Relaxed structures from a DFT study of one added water molecule (whole or as two hydroxyls) in amorphous In-Zn oxide (In:Zn = 1:3)

They can include metastable forms and reference structures, such as a clean host or a free molecule. Learned potentials proposed many of the starting structures, and made any amorphous part.

A periodic cell (H2In18O82Zn54), relaxed in r2SCAN:
156
Lattice="12.3941 0 0 0 12.3941 0 0 0 12.3941" pbc="T T T"
O 2.684 6.857 0.011
Zn 8.219 9.92 0.069
Zn 9.22 0.699 0.324
Zn 10.515 7.457 0.42
O 10.101 9.338 0.417
Zn 1.375 8.373 0.466
Zn 8.908 4.812 0.711
O 8.742 2.825 0.757
O 0.661 4.762 0.881
O 5.157 10.825 1.002
O 8.138 11.637 0.967
Zn 1.678 12.023 0.956
H 5.819 10.069 1.077
O 0.651 1.414 1.175
O 6.945 5.017 1.262
O 5.674 1.78 1.418
O 7.02 9.028 1.398
Zn 6.439 12.372 1.374
O 12.176 7.732 1.526
O 0.073 11.1 1.533
In 6.499 7.051 1.569
O 10.075 5.934 1.684
O 3.245 4.546 1.78
In 1.444 3.15 2.043
Zn 3.017 6.666 1.989
O 2.513 8.796 2.026
Zn 7.14 3.143 2.097
O 10.125 0.882 2.233
Zn 4.004 1.298 2.179
In 11.345 9.573 2.237
Zn 10.267 2.778 2.32
Zn 3.702 10.281 2.351
Zn 11.938 0.325 2.513
In 12.179 5.804 2.49
O 2.963 12.084 2.493
O 4.847 6.736 2.805
O 11.949 3.554 3.007
Zn 4.705 4.693 3.039
Zn 8.003 9.223 3.01
Zn 8.868 12.089 3.083
O 6.965 0.163 3.31
O 7.865 7.218 3.337
O 9.67 10.22 3.337
O 2.712 2.136 3.35
O 8.845 3.609 3.385
O 1.623 6.337 3.439
O 5.973 3.337 3.733
In 9.168 5.648 3.692
Zn 1.659 8.355 3.727
O 4.673 9.875 4.005
O 12.269 9.04 4.152
Zn 6.04 11.152 4.295
O 0.06 0.2 4.377
Zn 2.144 0.396 4.38
O 11.135 5.789 4.393
Zn 4.805 7.891 4.377
Zn 6.435 1.622 4.533
O 7.429 9.814 4.829
Zn 3.383 3.119 4.865
Zn 12.018 3.949 4.94
O 4.216 4.84 5.016
Zn 0.282 10.709 5.062
Zn 8.967 2.998 5.198
O 2.97 8.043 5.191
Zn 7.689 7.401 5.324
Zn 11.477 7.547 5.263
O 9.243 12.37 5.317
In 2.324 5.924 5.441
O 1.508 3.911 5.489
In 9.465 10.139 5.501
Zn 6.148 4.336 5.569
O 7.973 5.379 5.607
O 2.113 11.138 5.574
Zn 3.548 9.868 5.73
O 5.998 0.147 5.762
O 9.609 7.99 5.774
O 10.724 2.817 5.9
O 3.272 1.51 5.967
O 5.906 7.658 6.036
In 11.14 0.652 6.13
O 7.35 2.606 6.058
O 0.568 6.958 6.356
O 11.241 10.783 6.457
Zn 7.765 12.247 6.522
Zn 6.446 9.499 6.617
O 0.628 0.791 7.117
In 1.737 2.514 7.137
O 4.863 10.481 7.06
In 4.557 0.345 7.269
O 3.111 6.2 7.424
O 8.22 9.752 7.403
Zn 5.019 6.651 7.513
Zn 1.779 11.453 7.501
O 5.98 4.871 7.638
Zn 1.889 7.889 7.586
In 8.123 5.127 7.707
Zn 11.868 6.332 7.847
Zn 9.278 8.103 7.771
Zn 7.488 1.979 7.921
Zn 10.634 3.287 7.891
O 0.309 3.843 8.062
O 10.29 5.277 8.168
O 2.507 9.549 8.227
O 10.601 1.291 8.306
Zn 11.306 10.082 8.31
O 7.849 0.019 8.41
O 5.64 1.739 8.489
O 11.038 8.163 8.544
O 3.013 3.123 8.73
O 8.59 3.326 8.702
O 3.078 12.392 8.691
Zn 4.439 9.679 8.84
O 8.179 6.903 8.87
Zn 12.271 0.524 8.97
In 2.115 5.118 8.968
O 0.425 11.089 8.964
In 5.008 3.688 9.115
O 1.004 6.902 9.091
O 5.219 7.831 9.086
Zn 8.284 10.502 9.186
O 10.128 10.77 9.71
Zn 9.661 0.315 9.758
Zn 0.023 3.188 9.846
Zn 9.664 6.066 9.941
O 5.688 10.888 9.915
Zn 6.442 0.439 9.971
Zn 6.931 7.802 10.1
Zn 12.139 7.825 10.206
In 1.837 10.263 10.227
O 0.79 1.49 10.345
O 3.887 5.295 10.296
H 6.367 10.27 10.323
In 2.882 1.219 10.452
O 1.095 4.569 10.698
O 7.652 9.461 10.687
O 6.212 3.468 10.848
O 8.176 1.045 10.873
In 8.689 3.04 10.855
In 4.104 7.35 10.901
O 3.602 9.362 10.9
O 4.888 0.683 11.13
O 10.922 3.185 11.171
O 8.517 5.111 11.208
O 11.029 6.541 11.203
O 0.358 9.257 11.374
Zn 11.062 10.573 11.52
O 10.748 0.126 11.604
Zn 6.526 5.148 11.647
Zn 4.429 11.148 11.555
O 2.449 11.778 11.604
Zn 11.85 4.867 11.771
O 6.019 6.987 11.787
Zn 11.997 1.518 11.957
O 3.18 2.661 12.026
Zn 5.133 2.371 12.055
In 2.649 4.698 12.09

A periodic cell (H2In18O82Zn54), relaxed in HSE06:
156
Lattice="12.3941 0 0 0 12.3941 0 0 0 12.3941" pbc="T T T"
O 2.699 6.847 0.012
Zn 8.216 9.91 0.081
Zn 9.22 0.699 0.32
Zn 10.535 7.461 0.417
O 10.108 9.34 0.422
Zn 1.384 8.363 0.469
Zn 8.9 4.816 0.705
O 8.755 2.836 0.755
O 0.665 4.764 0.884
O 5.164 10.809 1.01
O 8.134 11.641 0.961
Zn 1.677 12.021 0.97
H 5.822 10.06 1.086
O 0.659 1.422 1.172
O 6.947 5.028 1.257
O 5.667 1.777 1.419
O 7.026 9.008 1.41
Zn 6.434 12.366 1.384
O 12.177 7.737 1.538
In 6.491 7.047 1.567
O 0.073 11.102 1.555
O 10.082 5.931 1.673
O 3.244 4.526 1.762
In 1.432 3.157 2.04
Zn 3.019 6.654 1.987
O 2.517 8.795 2.027
Zn 7.133 3.154 2.095
O 10.122 0.882 2.238
Zn 3.996 1.312 2.193
In 11.348 9.579 2.235
Zn 10.253 2.777 2.326
Zn 3.706 10.281 2.365
Zn 11.936 0.334 2.516
In 12.184 5.806 2.483
O 2.969 12.088 2.5
O 4.852 6.731 2.798
O 11.949 3.562 2.999
Zn 4.693 4.691 3.045
Zn 8.015 9.193 3.026
Zn 8.867 12.073 3.069
O 6.967 0.157 3.315
O 2.693 2.15 3.344
O 7.864 7.192 3.339
O 9.675 10.207 3.338
O 8.842 3.629 3.385
O 1.623 6.324 3.438
O 5.968 3.332 3.736
In 9.182 5.652 3.669
Zn 1.656 8.343 3.72
O 4.677 9.874 4.014
O 12.273 9.049 4.14
Zn 6.049 11.151 4.316
O 0.051 0.209 4.385
Zn 2.132 0.401 4.394
O 11.133 5.801 4.368
Zn 4.8 7.888 4.379
Zn 6.454 1.616 4.539
O 7.435 9.813 4.83
Zn 3.346 3.124 4.871
Zn 12.013 3.944 4.93
O 4.203 4.836 5.013
Zn 0.273 10.717 5.063
Zn 8.954 3.064 5.216
Zn 11.477 7.557 5.246
O 2.969 8.038 5.188
Zn 7.702 7.371 5.326
O 9.248 12.349 5.34
In 2.319 5.928 5.443
O 1.498 3.923 5.507
In 9.463 10.14 5.501
Zn 6.144 4.321 5.576
O 8 5.351 5.621
O 2.104 11.133 5.585
Zn 3.546 9.875 5.724
O 5.997 0.148 5.777
O 9.606 7.997 5.772
O 10.717 2.815 5.892
O 3.257 1.51 5.968
O 5.919 7.642 6.031
In 11.132 0.654 6.134
O 7.348 2.599 6.064
O 0.562 6.96 6.344
O 11.234 10.781 6.453
Zn 7.764 12.238 6.537
Zn 6.444 9.483 6.611
O 0.622 0.802 7.11
In 1.726 2.518 7.141
O 4.864 10.48 7.057
In 4.554 0.363 7.263
O 3.106 6.213 7.416
O 8.219 9.756 7.401
Zn 5.02 6.648 7.518
Zn 1.784 11.458 7.513
O 5.984 4.867 7.647
Zn 1.887 7.887 7.583
In 8.12 5.126 7.719
Zn 11.864 6.343 7.84
Zn 9.28 8.104 7.769
Zn 7.475 1.996 7.937
Zn 10.65 3.292 7.881
O 0.299 3.828 8.072
O 10.283 5.287 8.158
O 2.5 9.549 8.244
O 10.61 1.291 8.305
Zn 11.306 10.098 8.309
O 7.841 0.032 8.423
O 5.625 1.744 8.492
O 11.038 8.176 8.541
O 3.084 0.03 8.68
O 3.017 3.185 8.669
O 8.594 3.337 8.706
Zn 4.434 9.678 8.836
O 8.177 6.901 8.866
Zn 12.282 0.527 8.963
In 2.122 5.134 8.962
O 0.434 11.09 8.977
In 4.995 3.693 9.113
O 0.997 6.894 9.078
O 5.216 7.83 9.092
Zn 8.282 10.502 9.185
Zn 9.651 0.324 9.747
O 10.123 10.78 9.706
Zn 0.073 3.185 9.863
Zn 9.666 6.059 9.933
O 5.685 10.879 9.92
Zn 6.434 0.442 9.973
Zn 6.929 7.809 10.098
Zn 12.134 7.818 10.196
In 1.831 10.245 10.233
O 0.812 1.479 10.343
O 3.878 5.313 10.291
H 6.366 10.269 10.322
In 2.888 1.174 10.476
O 1.112 4.59 10.697
O 7.647 9.466 10.69
O 6.179 3.479 10.836
O 8.182 1.074 10.87
In 8.732 3.044 10.852
In 4.114 7.347 10.907
O 3.589 9.344 10.904
O 4.886 0.659 11.145
O 10.941 3.192 11.164
O 8.52 5.096 11.198
O 11.025 6.542 11.198
O 0.363 9.244 11.37
Zn 11.049 10.574 11.51
O 10.748 0.13 11.603
Zn 6.534 5.141 11.644
Zn 4.431 11.118 11.56
O 2.445 11.752 11.61
Zn 11.865 4.875 11.764
O 6.018 6.982 11.788
Zn 12.007 1.509 11.947
Zn 5.134 2.359 12.049
O 3.188 2.67 11.971
In 2.658 4.695 12.082

A periodic cell (H2In18O82Zn54), relaxed in r2SCAN:
156
Lattice="12.3941 0 0 0 12.3941 0 0 0 12.3941" pbc="T T T"
Zn 8.236 9.743 0.058
Zn 9.134 0.719 0.319
Zn 10.531 7.426 0.402
O 10.095 9.296 0.426
O 7.886 11.648 0.421
Zn 1.337 8.383 0.478
O 8.791 2.827 0.696
Zn 8.886 4.82 0.669
O 0.729 4.774 0.824
Zn 1.528 11.958 0.917
O 0.543 1.371 1.125
O 6.954 5.036 1.253
O 12.2 11.071 1.27
O 4.704 11.554 1.255
O 5.696 1.818 1.434
O 7.068 9.025 1.426
Zn 6.47 12.36 1.445
O 12.17 7.709 1.533
O 10.111 5.888 1.627
In 6.509 7.077 1.565
O 3.323 4.665 1.697
In 1.576 3.061 1.818
Zn 7.125 3.123 2.04
Zn 3.056 6.708 1.962
O 2.508 8.778 2.022
Zn 3.934 0.87 2.055
O 10.033 0.84 2.198
Zn 10.3 2.76 2.242
In 11.303 9.532 2.264
Zn 3.626 10.323 2.376
Zn 11.877 0.286 2.455
In 12.227 5.738 2.456
O 2.47 11.909 2.637
O 4.874 6.761 2.815
O 12.012 3.498 2.891
Zn 4.74 4.683 2.995
Zn 8.007 9.225 3.043
O 2.824 2.068 3.162
O 7.071 0.128 3.307
O 8.867 3.578 3.315
O 7.899 7.203 3.34
O 1.639 6.346 3.409
O 9.661 10.248 3.378
Zn 8.986 12.192 3.391
In 9.182 5.615 3.612
O 6.021 3.37 3.735
Zn 1.657 8.346 3.734
O 4.625 9.891 4.026
O 12.254 9.022 4.144
Zn 6.031 11.133 4.212
O 12.32 0.149 4.346
O 11.141 5.733 4.331
Zn 2.033 0.379 4.373
Zn 4.781 7.907 4.374
Zn 6.396 1.618 4.462
Zn 3.345 3.065 4.709
Zn 12.011 3.858 4.826
O 7.407 9.838 4.846
O 4.181 4.787 4.965
Zn 0.237 10.682 5.083
Zn 8.924 3.063 5.16
Zn 11.456 7.483 5.217
O 2.953 8.05 5.219
Zn 7.692 7.309 5.31
O 1.494 3.861 5.39
In 2.317 5.872 5.382
O 9.191 12.325 5.397
Zn 6.112 4.28 5.558
O 7.994 5.288 5.569
In 9.447 10.086 5.558
O 2.056 11.123 5.609
O 5.864 0.14 5.66
Zn 3.528 9.902 5.739
O 10.697 2.803 5.848
O 9.6 7.934 5.754
O 3.183 1.498 5.896
O 7.358 2.507 6.022
O 5.916 7.628 6.01
In 11.091 0.642 6.136
O 0.545 6.894 6.297
O 11.216 10.769 6.49
Zn 7.605 12.224 6.476
Zn 6.447 9.459 6.604
O 0.58 0.829 7.097
In 1.712 2.544 7.081
O 4.891 10.473 7.135
In 4.491 0.39 7.227
O 3.099 6.168 7.358
Zn 5 6.601 7.447
O 8.225 9.678 7.404
Zn 1.837 7.867 7.476
Zn 1.712 11.479 7.493
O 5.96 4.84 7.59
In 8.109 5.097 7.668
Zn 10.608 3.282 7.825
Zn 11.879 6.278 7.821
Zn 9.295 8.049 7.758
Zn 7.526 1.926 7.892
O 0.299 3.894 7.988
O 10.28 5.265 8.149
O 2.409 9.515 8.179
O 10.521 1.279 8.269
O 5.631 1.786 8.377
Zn 11.288 10.082 8.365
O 7.659 12.306 8.376
O 11.042 8.154 8.525
O 2.982 3.105 8.73
O 8.576 3.319 8.654
Zn 4.311 9.552 8.722
O 3.042 12.379 8.662
O 8.161 6.856 8.817
Zn 12.203 0.539 8.939
In 2.133 5.144 8.931
O 1 6.905 9.035
O 5.191 7.791 9.023
O 0.404 11.123 8.977
In 4.992 3.682 9.104
Zn 8.312 10.496 9.154
Zn 9.653 0.303 9.792
Zn 12.383 3.269 9.77
O 10.121 10.777 9.77
Zn 9.665 6.076 9.912
Zn 6.401 0.647 9.961
Zn 6.906 7.713 10.031
Zn 12.165 7.85 10.17
In 1.87 10.31 10.195
O 0.699 1.551 10.287
O 3.883 5.348 10.259
In 2.758 1.304 10.403
O 1.113 4.59 10.648
O 7.674 9.34 10.596
O 8.161 1.165 10.734
O 3.818 9.572 10.692
In 8.744 3.1 10.811
H 6.71 10.278 10.752
O 4.723 0.872 10.945
O 6.082 3.473 10.887
In 4.121 7.446 10.88
O 6.261 11.227 10.972
O 10.928 3.268 11.118
O 8.47 5.146 11.168
O 11.039 6.562 11.157
O 0.425 9.258 11.345
O 10.676 0.208 11.593
O 2.362 11.826 11.588
Zn 11.893 4.918 11.743
Zn 6.47 5.139 11.655
Zn 11.126 10.67 11.694
Zn 4.37 11.368 11.721
H 6.949 11.518 11.732
O 6.003 6.999 11.767
Zn 11.926 1.601 11.91
In 2.677 4.786 12.036
Zn 4.98 2.389 12.153
O 2.978 2.674 12.162
O 2.693 6.963 12.33

A periodic cell (H2In18O82Zn54), relaxed in HSE06:
156
Lattice="12.3941 0 0 0 12.3941 0 0 0 12.3941" pbc="T T T"
Zn 8.254 9.802 0.125
Zn 9.16 0.72 0.339
Zn 10.548 7.426 0.412
O 10.104 9.295 0.431
Zn 1.338 8.379 0.489
O 7.918 11.671 0.451
O 8.813 2.82 0.691
Zn 8.894 4.809 0.669
O 0.743 4.779 0.832
Zn 1.538 11.951 0.931
O 0.551 1.365 1.13
O 4.706 11.556 1.238
O 6.97 5.041 1.251
O 12.21 11.065 1.295
O 5.695 1.839 1.449
O 7.104 8.984 1.441
Zn 6.468 12.367 1.42
O 10.122 5.877 1.623
In 6.51 7.063 1.567
O 12.168 7.711 1.552
O 3.349 4.682 1.664
In 1.591 3.058 1.78
Zn 7.129 3.137 2.047
Zn 3.066 6.711 1.958
O 2.514 8.783 2.023
Zn 3.941 0.872 2.065
O 10.052 0.842 2.216
Zn 10.308 2.756 2.264
In 11.308 9.534 2.274
Zn 3.64 10.328 2.375
Zn 11.892 0.286 2.469
In 12.242 5.736 2.459
O 2.497 11.926 2.651
O 4.887 6.767 2.81
O 12.026 3.51 2.882
Zn 4.724 4.688 2.998
O 2.83 2.105 3.136
Zn 8.027 9.176 3.074
O 7.068 0.126 3.298
O 8.867 3.589 3.314
O 1.644 6.34 3.411
O 7.897 7.159 3.358
O 9.668 10.214 3.392
Zn 8.983 12.159 3.365
In 9.202 5.608 3.596
Zn 1.663 8.341 3.731
O 6.033 3.402 3.772
O 4.631 9.883 4.021
O 12.265 9.029 4.137
Zn 6.039 11.128 4.221
O 11.14 5.746 4.314
O 12.328 0.148 4.36
Zn 2.03 0.361 4.398
Zn 6.355 1.625 4.424
Zn 4.785 7.906 4.38
Zn 3.282 3.077 4.713
Zn 12.012 3.852 4.815
O 7.404 9.827 4.849
O 4.15 4.795 4.952
Zn 0.215 10.68 5.105
Zn 8.909 3.076 5.166
Zn 11.448 7.503 5.201
O 2.956 8.047 5.222
Zn 7.711 7.286 5.326
O 1.481 3.88 5.424
In 2.302 5.886 5.388
O 9.228 12.301 5.365
O 5.784 0.154 5.613
Zn 6.072 4.344 5.553
O 7.995 5.231 5.592
In 9.407 10.103 5.594
O 2.041 11.104 5.63
Zn 3.533 9.912 5.723
O 10.699 2.798 5.833
O 9.594 7.941 5.765
O 3.154 1.507 5.898
O 7.442 2.307 6.033
O 5.931 7.608 6.01
In 11.09 0.643 6.134
O 0.538 6.912 6.288
Zn 7.603 0.081 6.364
O 11.192 10.764 6.502
Zn 6.442 9.466 6.604
O 0.575 0.827 7.09
In 1.698 2.54 7.094
O 4.879 10.469 7.134
In 4.489 0.409 7.218
O 3.092 6.175 7.354
O 8.207 9.632 7.429
Zn 4.993 6.608 7.454
Zn 1.838 7.872 7.476
Zn 1.718 11.47 7.517
O 5.96 4.827 7.586
In 8.109 5.099 7.682
Zn 10.637 3.296 7.801
Zn 11.869 6.319 7.814
Zn 9.3 8.046 7.779
Zn 7.529 1.958 7.994
O 0.282 3.864 8.003
O 10.28 5.286 8.13
O 2.391 9.518 8.211
O 10.535 1.284 8.271
O 7.621 12.333 8.286
O 5.609 1.806 8.378
Zn 11.259 10.108 8.385
O 11.041 8.172 8.543
O 3.049 0.019 8.648
O 2.966 3.145 8.708
O 8.604 3.355 8.672
Zn 4.298 9.561 8.729
O 8.169 6.836 8.836
Zn 12.219 0.545 8.925
In 2.127 5.159 8.925
O 0.992 6.903 9.025
O 5.19 7.798 9.031
O 0.395 11.122 9.005
In 4.963 3.687 9.101
Zn 8.247 10.594 9.097
Zn 9.665 0.316 9.795
Zn 0.039 3.264 9.797
O 10.054 10.783 9.766
Zn 9.684 6.042 9.91
Zn 6.366 0.644 9.963
Zn 6.894 7.654 10.024
O 3.859 5.376 10.248
Zn 12.163 7.84 10.173
In 1.855 10.296 10.215
O 0.717 1.538 10.29
In 2.753 1.276 10.425
O 1.121 4.621 10.649
O 7.672 9.31 10.61
O 8.156 1.198 10.677
O 3.792 9.548 10.697
H 6.88 9.949 10.711
In 8.811 3.091 10.82
O 6.238 11.226 10.848
O 6.006 3.499 10.886
In 4.12 7.448 10.885
O 4.696 0.905 10.967
O 10.958 3.268 11.13
O 8.481 5.116 11.167
O 11.037 6.558 11.165
O 0.42 9.249 11.351
O 10.682 0.204 11.589
H 6.867 11.484 11.578
O 2.367 11.806 11.591
Zn 6.488 5.127 11.662
Zn 11.12 10.666 11.699
Zn 4.407 11.36 11.695
Zn 11.909 4.926 11.752
O 5.999 6.989 11.763
Zn 11.946 1.58 11.909
In 2.68 4.805 12.027
Zn 4.95 2.412 12.173
O 2.94 2.691 12.173
O 2.698 6.97 12.327
